Relaxed surfaces of InS4Ga3 (P21/m)

Miller indices refer to the conventional cell with roughly a = 19.9 Å, b = 3.7 Å, c = 10.1 Å, beta = 97.0°. A slab's termination, or an adsorbate's site, needn't be the most stable one. Unless it was free, the lattice is the bulk crystal's, which may come from another functional.

A (20-1) slab (24 Ga, 8 In and 32 S atoms), relaxed in r2SCAN+rVV10:
64
Lattice="3.6582 0 0 0 26.5207 0 0 0 28.2309" pbc="T T F"
S 0.915 17.938 7.003
S 2.744 21.084 7.684
Ga 2.744 18.731 8.044
S 0.915 24.129 7.979
S 2.744 0.686 8.157
S 0.915 3.774 8.367
S 0.915 10.167 8.421
S 2.744 6.876 8.518
Ga 0.915 21.929 8.839
In 2.744 13.903 8.908
Ga 2.744 25.042 9.095
Ga 2.744 11.317 9.219
Ga 0.915 1.596 9.276
S 0.915 15.481 9.358
Ga 2.744 4.728 9.452
In 0.915 7.97 9.825
In 2.744 18.63 10.709
Ga 0.915 21.752 11.274
S 2.744 11.175 11.497
Ga 2.744 24.848 11.522
Ga 0.915 1.382 11.699
Ga 0.915 15.233 11.773
Ga 2.744 4.468 11.874
S 0.915 19.621 12.17
S 2.744 16.46 12.349
Ga 0.915 7.655 12.411
S 2.744 22.716 12.409
In 0.915 12.687 12.467
S 0.915 25.809 12.655
S 2.744 2.368 12.808
S 0.915 5.422 13.019
S 2.744 8.453 13.592
S 0.915 11.359 14.639
S 2.744 14.39 15.212
S 0.915 17.444 15.423
S 2.744 20.524 15.576
In 2.744 7.124 15.764
Ga 2.744 12.156 15.82
S 0.915 23.617 15.822
S 0.915 3.351 15.882
S 2.744 0.191 16.061
Ga 0.915 15.344 16.357
Ga 2.744 4.579 16.458
Ga 2.744 18.43 16.532
S 0.915 8.636 16.733
Ga 0.915 21.485 16.709
Ga 2.744 24.581 16.957
In 0.915 1.181 17.522
In 2.744 11.842 18.405
Ga 0.915 15.084 18.778
S 2.744 4.331 18.873
Ga 0.915 8.495 19.012
Ga 2.744 18.215 18.954
Ga 0.915 21.29 19.136
In 0.915 5.909 19.323
Ga 2.744 24.403 19.392
S 0.915 12.936 19.713
S 2.744 9.645 19.81
S 2.744 16.037 19.863
S 0.915 19.126 20.074
Ga 0.915 1.081 20.187
S 2.744 22.203 20.252
S 0.915 25.249 20.547
S 2.744 1.873 21.227

A (30-2) slab (36 Ga, 12 In and 48 S atoms), relaxed in r2SCAN+rVV10:
96
Lattice="3.6582 0 0 0 46.9255 0 0 0 29.8173" pbc="T T F"
S 0.915 35.517 6.565
S 2.744 32.222 7.218
Ga 2.744 36.427 7.594
S 0.915 29.159 7.725
S 2.744 26.099 8.186
In 0.915 33.493 8.337
Ga 2.744 30.307 8.593
S 0.915 23.066 8.697
S 0.915 16.834 9.112
S 2.744 20.04 9.089
Ga 0.915 27.224 9.085
S 2.744 37.449 9.415
Ga 2.744 24.197 9.586
Ga 2.744 17.831 9.968
Ga 0.915 21.115 10.03
In 0.915 39.547 9.952
Ga 0.915 33.891 10.916
Ga 2.744 30.62 11.01
Ga 0.915 27.558 11.492
In 2.744 13.526 11.797
S 0.915 31.797 11.918
S 2.744 34.924 11.878
S 0.915 9.804 11.959
S 0.915 15.15 12.016
Ga 2.744 24.545 11.997
Ga 0.915 21.477 12.444
S 2.744 28.76 12.356
S 0.915 38.162 12.413
S 2.744 6.66 12.473
S 2.744 0.498 12.621
S 0.915 3.58 12.562
Ga 2.744 11.045 12.571
In 2.744 18.3 12.601
S 2.744 41.283 12.743
S 0.915 44.341 12.695
S 0.915 25.732 12.889
S 2.744 22.67 13.338
Ga 2.744 39.031 13.472
Ga 2.744 4.632 13.586
Ga 0.915 1.534 13.659
In 0.915 7.855 13.725
Ga 2.744 45.378 13.727
S 0.915 19.606 13.791
Ga 0.915 42.286 13.796
In 2.744 34.031 14.286
Ga 0.915 15.289 14.424
S 2.744 16.618 14.731
S 2.744 11.251 14.854
S 0.915 35.674 14.963
S 0.915 30.308 15.086
Ga 2.744 31.637 15.393
In 0.915 12.894 15.531
Ga 2.744 4.64 16.022
S 2.744 27.319 16.026
Ga 0.915 1.547 16.09
In 2.744 39.07 16.093
Ga 0.915 42.293 16.231
Ga 2.744 45.392 16.159
Ga 0.915 7.894 16.346
S 0.915 24.256 16.48
S 2.744 21.193 16.928
S 2.744 2.585 17.122
S 0.915 5.642 17.074
In 0.915 28.625 17.217
Ga 0.915 35.881 17.246
S 0.915 46.428 17.196
S 0.915 40.266 17.345
S 2.744 43.345 17.255
S 2.744 8.763 17.404
Ga 2.744 25.448 17.373
S 0.915 18.165 17.462
Ga 0.915 22.381 17.821
S 2.744 31.775 17.802
S 0.915 12.002 17.94
S 2.744 15.129 17.9
S 2.744 37.121 17.858
In 0.915 33.399 18.021
Ga 2.744 19.368 18.325
Ga 0.915 16.306 18.808
Ga 2.744 13.034 18.901
Ga 2.744 25.81 19.787
Ga 0.915 29.095 19.85
In 2.744 7.378 19.865
Ga 0.915 22.728 20.231
S 0.915 9.477 20.402
Ga 2.744 19.701 20.732
S 0.915 26.885 20.728
S 2.744 30.092 20.705
S 2.744 23.86 21.12
Ga 0.915 16.619 21.224
In 2.744 13.432 21.481
S 0.915 20.827 21.631
S 2.744 17.767 22.093
Ga 0.915 10.498 22.224
S 0.915 14.703 22.599
S 2.744 11.408 23.252

A (10-1) slab (24 Ga, 8 In and 32 S atoms), relaxed in r2SCAN+rVV10 with the first 36 atoms held:
64
Lattice="3.6582 0 0 0 21.1616 0 0 0 34.5623" pbc="T T F"
S 0.915 5.993 11.881
Ga 0.915 1.782 12.032
S 2.744 3.063 12.739
Ga 2.744 20.019 12.964
S 0.915 0.137 13.677
In 2.744 8.669 13.896
Ga 0.915 17.029 13.883
S 0.915 10.376 14.262
S 2.744 18.33 14.566
In 2.744 13.83 14.658
S 0.915 5.157 15.249
Ga 2.744 6.576 15.462
S 0.915 15.357 15.477
S 2.744 2.137 16.491
Ga 0.915 10.919 16.506
S 2.744 12.338 16.719
In 0.915 3.664 17.31
S 0.915 20.326 17.402
S 2.744 7.118 17.706
Ga 2.744 0.465 18.085
In 0.915 8.825 18.072
S 2.744 17.357 18.291
Ga 0.915 18.637 19.004
S 0.915 14.431 19.229
Ga 0.915 4.23 19.854
Ga 2.744 15.712 19.936
S 2.744 11.501 20.087
Ga 2.744 1.067 20.445
S 0.915 8.456 20.591
S 2.744 5.371 20.698
Ga 0.915 12.76 20.844
S 0.915 2.326 21.201
Ga 2.744 9.597 21.435
Ga 0.915 19.277 21.353
S 2.744 20.558 22.06
Ga 2.744 16.352 22.284
S 2.744 5.769 7.139
S 0.915 2.789 8.066
In 0.915 6.997 8.293
Ga 2.744 4.014 8.793
S 2.744 20.998 8.977
Ga 0.915 1.057 9.711
S 0.915 18.062 9.927
Ga 2.744 19.288 10.644
Ga 0.915 7.999 10.698
S 2.744 15.127 10.803
Ga 2.744 4.71 11.148
S 0.915 12.07 11.23
S 2.744 9.186 11.32
Ga 0.915 16.31 11.561
Ga 2.744 13.085 12.098
S 0.915 17.627 23
In 2.744 4.9 23.235
Ga 0.915 13.372 23.199
S 0.915 6.702 23.5
S 2.744 14.659 23.892
In 2.744 10.196 23.971
S 0.915 1.404 24.743
Ga 2.744 2.678 24.75
S 0.915 11.699 24.81
Ga 0.915 7.315 25.686
S 2.744 8.68 26.06
In 0.915 5.033 26.911
S 2.744 3.445 27.185

A (001) slab (24 Ga, 8 In and 32 S atoms), relaxed in r2SCAN+rVV10:
64
Lattice="3.6582 0 0 0 19.8223 0 0 0 37.0808" pbc="T T F"
S 2.744 4.237 7.237
In 0.915 5.873 7.669
Ga 0.915 7.922 9.295
S 2.744 9.249 9.305
S 0.915 2.014 9.445
Ga 2.744 3.44 9.506
Ga 2.744 5.171 11.233
S 0.915 6.646 11.233
S 0.915 11.791 11.196
S 2.744 19.686 11.638
Ga 0.915 1.294 11.715
In 2.744 10.288 11.869
S 2.744 14.704 12.415
Ga 0.915 13.515 12.92
Ga 0.915 3.01 13.442
S 2.744 4.496 13.421
S 0.915 17.563 13.82
Ga 2.744 18.991 13.894
Ga 2.744 8.968 14.124
S 0.915 7.584 14.54
In 0.915 12.199 15.247
Ga 2.744 0.869 15.634
S 0.915 2.359 15.646
S 2.744 10.48 15.826
S 2.744 15.387 15.951
Ga 0.915 16.822 16.039
S 2.744 5.521 17.066
In 0.915 7.278 17.08
S 2.744 0.141 17.828
S 0.915 12.92 17.751
Ga 0.915 18.471 17.83
Ga 2.744 14.289 18.02
Ga 0.915 8.972 19.061
S 0.915 3.298 19.253
Ga 2.744 4.79 19.251
S 2.744 10.34 19.33
In 2.744 15.983 20.001
S 0.915 17.74 20.014
Ga 2.744 6.439 21.042
S 0.915 7.873 21.13
S 0.915 12.78 21.255
S 2.744 1.08 21.435
Ga 0.915 2.569 21.447
In 2.744 11.062 21.834
S 2.744 15.677 22.541
Ga 0.915 14.293 22.957
Ga 0.915 4.27 23.187
S 2.744 5.698 23.261
Ga 2.744 0.428 23.639
S 0.915 18.765 23.66
Ga 2.744 9.746 24.161
S 0.915 8.556 24.666
In 0.915 12.972 25.212
Ga 2.744 2.144 25.366
S 0.915 3.574 25.443
S 2.744 16.614 25.848
Ga 0.915 18.09 25.848
S 2.744 11.469 25.885
Ga 0.915 -0.001 27.575
S 2.744 1.424 27.636
S 0.915 14.012 27.776
Ga 2.744 15.339 27.786
In 2.744 17.388 29.412
S 0.915 19.023 29.844
